Relaxed structures: P63/mmc Mg(0001) on P4/mmm BaNb7O9(001)

15 cells of Mg(0001) on 7 of BaNb7O9(001), with [1-210] along [120]; the film is strained by −0.2% and −3.9% in the plane and +1.0% along its normal. The learned potential PET-MAD placed the film on the substrate, for up to three pairs of terminations. DFT then relaxed up to 6 Å on each side of the interface, with the rest of the substrate held and the rest of the film rigid, and the same atoms of each slab alone.

The interface (Ba7Mg75Nb49O63), relaxed in r2SCAN+rVV10:
194
Lattice="4.1912 8.3824 0 -12.5736 4.1912 0 0 0 38.4" pbc="T T F"
O -2.102 2.096 7.576
O -10.484 6.287 7.576
O -6.293 6.287 7.576
O -2.102 6.287 7.576
O 2.089 6.287 7.576
O -6.293 10.478 7.576
O -2.102 10.478 7.576
Ba 0.002 0.002 7.682
Ba -8.381 4.193 7.682
Ba -4.19 4.193 7.682
Ba 0.002 4.193 7.682
Ba -8.381 8.384 7.682
Ba -4.19 8.384 7.682
Ba 0.002 8.384 7.682
O -4.192 2.099 9.512
O 0 2.099 9.512
O -10.48 4.191 9.512
O -6.289 4.191 9.512
O -2.097 4.191 9.512
O 2.094 4.191 9.512
O -8.383 6.29 9.512
O -4.192 6.29 9.512
O 0 6.29 9.512
O -6.289 8.383 9.512
O -2.097 8.383 9.512
O 2.094 8.383 9.512
O -8.383 10.481 9.512
O -4.192 10.481 9.512
Nb -6.287 2.097 9.623
Nb -2.095 2.097 9.623
Nb -10.478 6.288 9.623
Nb -6.287 6.288 9.623
Nb -2.095 6.288 9.623
Nb 2.096 6.288 9.623
Nb -6.286 10.479 9.623
Nb -4.192 2.093 11.618
Nb 0 2.093 11.618
Nb -10.476 4.189 11.619
Nb -6.285 4.189 11.619
Nb -2.094 4.189 11.619
Nb -8.383 6.285 11.618
Nb -4.192 6.285 11.618
Nb 0 6.285 11.618
Nb -10.476 8.381 11.619
Nb -6.285 8.381 11.619
Nb -2.094 8.381 11.619
Nb 2.098 8.381 11.619
Nb -8.383 10.476 11.618
Nb -4.192 10.476 11.618
O -8.382 4.19 11.704
O -4.191 4.19 11.704
O 0.001 4.19 11.704
O -8.382 8.381 11.704
O -4.191 8.381 11.704
O 0.001 8.381 11.704
O 4.192 8.381 11.704
Nb -6.287 2.099 13.739
O -4.189 2.112 13.736
Nb -2.091 2.099 13.746
Nb -10.476 6.285 13.745
Nb -6.29 6.281 13.747
O -4.192 6.267 13.737
Nb -2.095 6.279 13.742
Nb 2.092 6.276 13.738
O -6.287 8.38 13.736
O -2.096 8.38 13.729
O 2.095 8.38 13.729
O -8.382 10.475 13.725
Nb -6.283 10.481 13.74
O 0.002 2.099 13.758
O -10.469 4.192 13.755
O -6.289 4.189 13.757
O -2.092 4.189 13.766
O 2.088 4.185 13.758
O -8.382 6.279 13.76
O 0 6.28 13.754
O -4.191 10.478 13.754
O -12.567 4.194 15.768
O -8.382 4.185 15.813
O -4.189 4.189 15.813
O -0.001 4.192 15.819
O -8.389 8.372 15.776
O -4.195 8.376 15.773
Nb -2.096 8.379 15.847
O 0.002 8.384 15.768
Nb 2.099 8.398 15.849
Nb -8.381 10.475 15.836
Nb -4.181 2.088 15.858
Nb -0.004 2.092 15.902
Nb -10.477 4.181 15.901
Nb -6.3 4.188 15.893
Nb -2.081 4.188 15.907
Nb 2.094 4.189 15.908
Nb -8.378 6.283 15.907
Nb -4.198 6.29 15.862
Nb -0.008 6.29 15.893
Nb -6.291 8.36 15.863
Nb -4.188 10.47 15.891
Nb 2.141 6.309 17.826
Nb -6.327 10.455 17.827
Nb -2.059 2.031 17.886
O -4.19 2.256 17.917
O -4.191 6.122 17.918
Nb -10.484 6.278 17.884
Nb -6.325 6.333 17.894
Nb -2.065 6.351 17.869
O -6.303 8.379 17.913
O -2.096 8.386 17.89
O 2.101 8.378 17.891
Nb -2.124 10.428 17.858
O -8.379 10.477 17.884
O 0.01 2.068 17.988
O -10.46 4.164 17.976
O -6.197 4.179 17.992
O -2.171 4.196 18.033
O 2.081 4.206 17.982
O -8.396 6.285 17.997
O 0.02 6.379 17.971
O -4.208 10.364 17.974
Mg -4.205 4.189 18.773
Mg 0.187 7.015 20.042
Mg -4.333 9.613 20.006
Mg 1.981 4.442 20.142
Mg -10.326 3.808 20.216
Mg -1.445 4.308 20.203
Mg -8.603 6.338 20.209
Mg 0.273 1.873 20.256
Mg -6.922 3.879 20.382
Mg -7.368 9.158 20.432
Mg 3.229 7.345 20.505
Mg -1.355 9.652 20.715
Mg -2.635 1.576 20.811
Mg -5.645 6.596 20.807
Mg -2.724 6.949 20.76
Mg 0.296 5.33 22.829
Mg -8.854 4.536 22.919
Mg -11.991 4.247 22.955
Mg -10.566 7.002 22.959
Mg -9.18 9.794 23.044
Mg -6.08 10.153 23.03
Mg -1.058 2.586 23.136
Mg -2.789 5.048 23.057
Mg -7.488 7.335 23.098
Mg 1.706 8.106 23.125
Mg -3.036 10.408 23.095
Mg -4.167 2.325 23.206
Mg -5.817 4.798 23.171
Mg -4.384 7.675 23.18
Mg -1.295 7.867 23.177
Mg -2.5 1.556 25.692
Mg 0.574 1.836 25.692
Mg -10.323 3.512 25.692
Mg -7.25 3.792 25.692
Mg -4.176 4.071 25.692
Mg -1.103 4.351 25.692
Mg 1.971 4.63 25.692
Mg -8.926 6.306 25.692
Mg -5.853 6.586 25.692
Mg -2.779 6.865 25.692
Mg 0.294 7.145 25.692
Mg 3.368 7.424 25.692
Mg -7.529 9.101 25.692
Mg -4.456 9.38 25.692
Mg -1.382 9.659 25.692
Mg -4.133 2.292 28.31
Mg -1.059 2.571 28.31
Mg -11.956 4.248 28.31
Mg -8.883 4.527 28.31
Mg -5.809 4.807 28.31
Mg -2.736 5.086 28.31
Mg 0.338 5.366 28.31
Mg -10.559 7.042 28.31
Mg -7.486 7.322 28.31
Mg -4.412 7.601 28.31
Mg -1.339 7.88 28.31
Mg 1.735 8.16 28.31
Mg -9.162 9.836 28.31
Mg -6.089 10.116 28.31
Mg -3.015 10.395 28.31
Mg -2.498 1.556 30.95
Mg 0.576 1.835 30.95
Mg -10.322 3.511 30.95
Mg -7.248 3.791 30.95
Mg -4.175 4.07 30.95
Mg -1.101 4.35 30.95
Mg 1.972 4.629 30.95
Mg -8.925 6.306 30.95
Mg -5.851 6.585 30.95
Mg -2.777 6.864 30.95
Mg 0.296 7.144 30.95
Mg 3.37 7.423 30.95
Mg -7.527 9.1 30.95
Mg -4.454 9.379 30.95
Mg -1.38 9.658 30.95

The strained slab of P63/mmc Mg(0001) alone (Mg75), relaxed in r2SCAN+rVV10:
75
Lattice="4.1912 8.3824 0 -12.5736 4.1912 0 0 0 24" pbc="T T F"
Mg -10.108 3.453 6.749
Mg -7.032 3.734 6.743
Mg -3.961 4.014 6.746
Mg -0.89 4.293 6.75
Mg -8.711 6.247 6.749
Mg -5.637 6.527 6.749
Mg -2.564 6.805 6.75
Mg 0.51 7.086 6.749
Mg 3.583 7.366 6.749
Mg -4.239 9.322 6.749
Mg -2.285 1.5 6.754
Mg 0.789 1.778 6.751
Mg 2.187 4.572 6.751
Mg -7.314 9.043 6.751
Mg -1.166 9.601 6.751
Mg -3.938 2.242 9.391
Mg -0.864 2.522 9.388
Mg -11.761 4.198 9.388
Mg -8.687 4.478 9.386
Mg -5.615 4.758 9.388
Mg -2.539 5.036 9.39
Mg 0.533 5.317 9.389
Mg -10.364 6.993 9.389
Mg -7.29 7.272 9.388
Mg -4.217 7.55 9.385
Mg -1.144 7.831 9.387
Mg 1.93 8.111 9.385
Mg -8.967 9.787 9.389
Mg -5.893 10.066 9.388
Mg -2.82 10.346 9.387
Mg -2.288 1.502 11.999
Mg 0.786 1.781 11.999
Mg -10.111 3.458 11.999
Mg -7.038 3.737 11.999
Mg -3.964 4.016 11.999
Mg -0.89 4.296 11.999
Mg 2.183 4.575 11.999
Mg -8.714 6.252 11.999
Mg -5.641 6.531 11.999
Mg -2.567 6.811 11.999
Mg 0.507 7.09 11.999
Mg 3.58 7.369 11.999
Mg -7.317 9.046 11.999
Mg -4.243 9.325 11.999
Mg -1.17 9.605 11.999
Mg -3.921 2.237 14.618
Mg -0.847 2.517 14.618
Mg -11.744 4.193 14.618
Mg -8.671 4.473 14.618
Mg -5.597 4.752 14.618
Mg -2.523 5.032 14.618
Mg 0.55 5.311 14.618
Mg -10.347 6.987 14.618
Mg -7.273 7.267 14.618
Mg -4.2 7.546 14.618
Mg -1.126 7.826 14.618
Mg 1.947 8.105 14.618
Mg -8.95 9.781 14.618
Mg -5.876 10.061 14.618
Mg -2.803 10.34 14.618
Mg -2.286 1.501 17.257
Mg 0.788 1.78 17.257
Mg -10.109 3.457 17.257
Mg -7.036 3.736 17.257
Mg -3.962 4.016 17.257
Mg -0.889 4.295 17.257
Mg 2.185 4.574 17.257
Mg -8.712 6.251 17.257
Mg -5.639 6.53 17.257
Mg -2.565 6.81 17.257
Mg 0.508 7.089 17.257
Mg 3.582 7.368 17.257
Mg -7.315 9.045 17.257
Mg -4.242 9.324 17.257
Mg -1.168 9.604 17.257

The interface (Ba7Mg75Nb49O63), relaxed in r2SCAN+rVV10:
194
Lattice="4.1912 8.3824 0 -12.5736 4.1912 0 0 0 38.4" pbc="T T F"
O -4.197 2.095 7.008
O -0.006 2.095 7.008
O -10.489 4.196 7.005
O -6.298 4.196 7.005
O -2.107 4.196 7.005
O 2.085 4.196 7.005
O -8.388 6.286 7.008
O -4.197 6.286 7.008
O -0.006 6.286 7.008
O -6.298 8.387 7.005
O -2.107 8.387 7.005
O 2.085 8.387 7.005
O -8.388 10.477 7.008
O -4.197 10.477 7.008
Nb -6.288 2.106 7.136
Nb -2.097 2.106 7.136
Nb -10.479 6.297 7.136
Nb -6.288 6.297 7.136
Nb -2.097 6.297 7.136
Nb 2.094 6.297 7.136
Nb -6.288 10.488 7.136
Nb -4.197 2.099 9.037
Nb -0.006 2.099 9.037
Nb -10.481 4.183 9.037
Nb -6.289 4.183 9.037
Nb -2.098 4.183 9.037
Nb 2.093 4.183 9.037
Nb -8.388 6.29 9.037
Nb -4.197 6.29 9.037
Nb -0.006 6.29 9.037
Nb -6.289 8.374 9.037
Nb -2.098 8.374 9.037
Nb 2.093 8.374 9.037
Nb -8.388 10.481 9.037
Nb -4.197 10.481 9.037
O -0.004 0.003 9.203
O -8.386 4.194 9.203
O -4.195 4.194 9.203
O -0.004 4.194 9.203
O -8.386 8.386 9.203
O -4.195 8.386 9.203
O -0.004 8.386 9.203
O -4.196 2.096 11.226
O -0.004 2.096 11.226
O -10.488 4.196 11.226
O -6.297 4.196 11.226
O -2.105 4.196 11.226
O 2.086 4.196 11.226
O -8.387 6.287 11.226
O -4.196 6.287 11.226
O -0.004 6.287 11.226
O -6.297 8.387 11.226
O -2.105 8.387 11.226
O 2.086 8.387 11.226
O -8.387 10.478 11.226
O -4.196 10.478 11.226
Nb -6.289 2.099 11.259
Nb -2.098 2.099 11.259
Nb -10.481 6.29 11.259
Nb -6.289 6.29 11.259
Nb -2.098 6.29 11.259
Nb 2.093 6.29 11.259
Nb -6.289 10.481 11.259
O -0.006 0.001 13.285
Nb -0.012 2.097 13.323
Nb -10.482 4.185 13.331
O -8.385 4.191 13.295
O -4.196 4.193 13.309
O -0.007 4.195 13.295
Nb 2.091 4.196 13.331
Nb -8.38 6.289 13.324
O -8.386 8.385 13.285
Nb -6.289 8.378 13.332
O -4.19 8.384 13.305
O -0.011 8.385 13.305
Nb 2.089 8.386 13.332
Nb -8.387 10.48 13.326
Nb -4.209 2.096 13.353
Nb -6.291 4.177 13.353
Nb -2.101 4.205 13.353
Nb -4.183 6.291 13.353
Nb -0.019 6.29 13.351
Nb -2.1 8.382 13.388
Nb -4.182 10.479 13.351
Nb -10.483 6.288 15.347
Nb -6.305 2.101 15.404
Nb -2.092 2.085 15.371
O -0.002 2.091 15.419
O -10.49 4.195 15.425
O -6.299 4.201 15.446
O -2.092 4.186 15.444
O -8.391 6.293 15.418
Nb -6.3 6.302 15.372
Nb -2.086 6.287 15.405
Nb 2.098 6.284 15.369
O -10.476 8.382 15.426
O -6.299 8.393 15.42
O 2.1 8.376 15.421
O -8.387 10.478 15.426
Nb -6.298 10.484 15.367
O -4.201 2.095 15.455
O -4.191 6.289 15.457
O 0 6.284 15.453
O -2.1 8.384 15.505
O -4.201 10.483 15.453
O -2.085 2.023 17.348
Ba 0.078 4.106 17.349
Ba -4.191 4.186 17.302
O -10.483 6.29 17.34
O -6.319 6.38 17.349
Ba -8.472 4.269 17.351
O 2.097 6.302 17.358
Ba -8.398 8.383 17.397
Ba -4.348 8.387 17.413
Ba 0.151 8.376 17.412
O -6.297 10.475 17.357
Ba -8.372 12.56 17.397
O -6.321 2.233 17.556
O -2.07 6.162 17.556
Mg -6.381 2.33 19.536
Mg -2.004 6.054 19.535
Mg 1.08 6.018 20.764
Mg -5.273 10.711 20.782
Mg -3.396 2.922 20.858
Mg -4.948 5.434 20.875
Mg -0.352 3.322 21.002
Mg -11.151 4.888 20.977
Mg -7.992 5.028 21.01
Mg -9.787 7.646 20.987
Mg -6.703 7.912 20.99
Mg 2.52 8.817 20.986
Mg -8.381 10.455 20.963
Mg -3.592 8.227 21.073
Mg -0.579 8.55 21.062
Mg -5.058 3.626 23.468
Mg -1.988 3.94 23.537
Mg -0.582 6.69 23.494
Mg 2.506 7 23.529
Mg -6.972 11.472 23.544
Mg -3.337 1.146 23.588
Mg -0.263 1.428 23.573
Mg -8.1 3.336 23.561
Mg 1.129 4.226 23.564
Mg -9.746 5.884 23.567
Mg -6.674 6.157 23.564
Mg -3.625 6.428 23.575
Mg -8.362 8.682 23.591
Mg -5.296 8.964 23.567
Mg -2.217 9.241 23.608
Mg -6.454 2.632 26.169
Mg -3.38 2.912 26.169
Mg -0.307 3.191 26.169
Mg -11.204 4.867 26.169
Mg -8.13 5.147 26.169
Mg -5.057 5.426 26.169
Mg -1.983 5.706 26.169
Mg 1.09 5.985 26.169
Mg -9.807 7.662 26.169
Mg -6.734 7.941 26.169
Mg -3.66 8.22 26.169
Mg -0.586 8.5 26.169
Mg 2.487 8.779 26.169
Mg -8.41 10.456 26.169
Mg -5.336 10.735 26.169
Mg -3.337 1.132 28.787
Mg -0.263 1.412 28.787
Mg -8.087 3.368 28.787
Mg -5.013 3.647 28.787
Mg -1.94 3.927 28.787
Mg 1.134 4.206 28.787
Mg -9.764 5.882 28.787
Mg -6.69 6.162 28.787
Mg -3.616 6.441 28.787
Mg -0.543 6.721 28.787
Mg 2.531 7 28.787
Mg -8.366 8.677 28.787
Mg -5.293 8.956 28.787
Mg -2.219 9.235 28.787
Mg -6.969 11.471 28.787
Mg -6.452 2.631 31.426
Mg -3.379 2.911 31.426
Mg -0.305 3.19 31.426
Mg -11.202 4.867 31.426
Mg -8.129 5.146 31.426
Mg -5.055 5.425 31.426
Mg -1.982 5.705 31.426
Mg 1.092 5.984 31.426
Mg -9.805 7.661 31.426
Mg -6.732 7.94 31.426
Mg -3.658 8.219 31.426
Mg -0.584 8.499 31.426
Mg 2.489 8.778 31.426
Mg -8.408 10.455 31.426
Mg -5.335 10.734 31.426
